Relaxed surfaces of SiCo3 (Fm-3m)

Miller indices refer to the conventional cell with roughly a = 5.6 Å. A slab's termination, or an adsorbate's site, needn't be the most stable one. Unless it was free, the lattice is the bulk crystal's, which may come from another functional.

A (331) slab (48 Co and 16 Si atoms, net moment 74 μB), relaxed in r2SCAN:
64
Lattice="7.8389 0 0 1.9597 8.5423 0 0 0 24.1931" pbc="T T F"
Si 1.957 8.389 7.178
Co 3.946 7.118 7.431
Co 7.808 7.113 7.429
Co 1.961 5.83 7.689
Co 5.876 5.756 7.754
Co 3.913 4.484 8.032
Co 7.843 4.494 8.032
Si 1.948 3.146 8.311
Si 5.885 3.144 8.255
Co 3.912 1.785 8.62
Co 7.838 1.78 8.568
Co 1.964 0.525 8.719
Co 5.873 0.53 8.697
Co 5.876 7.68 9.153
Co 1.955 7.635 9.354
Si 3.916 6.302 9.575
Si 7.823 6.299 9.574
Co 1.964 4.947 9.913
Co 5.876 4.903 9.938
Co 3.912 3.567 10.166
Co 7.847 3.568 10.162
Co 1.957 2.235 10.546
Co 5.882 2.248 10.494
Si 3.908 0.873 10.808
Si 7.836 0.908 10.82
Co 3.909 8.12 11.132
Co 7.851 8.115 11.12
Co 5.895 6.788 11.391
Co 1.96 6.733 11.515
Co 3.929 5.405 11.783
Co 7.834 5.389 11.776
Si 5.874 4.036 12.106
Si 1.965 4.057 12.087
Co 3.91 2.687 12.41
Co 7.844 2.704 12.417
Co 5.879 1.36 12.678
Co 1.944 1.305 12.802
Co 5.889 8.515 13.061
Co 9.787 8.52 13.073
Si 3.931 7.22 13.385
Si 7.842 7.185 13.373
Co 5.882 5.858 13.647
Co 1.956 5.845 13.699
Co 3.927 4.526 14.028
Co 7.831 4.525 14.031
Co 5.875 3.145 14.281
Co 1.963 3.189 14.255
Si 3.923 1.79 14.619
Si 7.855 1.794 14.619
Co 5.884 0.457 14.84
Co 1.963 0.413 15.04
Co 1.966 7.563 15.496
Co 5.875 7.567 15.474
Co 3.927 6.308 15.573
Co 7.84 6.313 15.626
Si 1.954 4.949 15.938
Si 5.891 4.947 15.882
Co 3.926 3.609 16.161
Co 7.835 3.598 16.161
Co 1.963 2.336 16.439
Co 5.878 2.263 16.504
Co 3.893 0.975 16.762
Co 7.869 0.98 16.764
Si 7.842 8.246 17.015

A (111) slab (12 Co and 4 Si atoms, net moment 18.5 μB), relaxed in r2SCAN with the first 6 atoms held:
16
Lattice="3.9195 0 0 -1.9597 3.3944 0 0 0 26.0209" pbc="T T F"
Co 1.96 1.131 11.01
Co 0 0 11.81
Si 0 2.263 12.61
Co 1.96 1.131 13.41
Co 0 0 14.211
Co 0 2.263 15.011
Co 0 0 7.146
Co 0 2.263 7.848
Co 1.96 1.131 8.506
Si 0 0 9.484
Co 0 2.263 10.226
Si 1.96 1.131 15.831
Co 0 0 16.545
Co 0 2.263 17.588
Co 1.96 1.131 18.207
Si 0 0 18.836
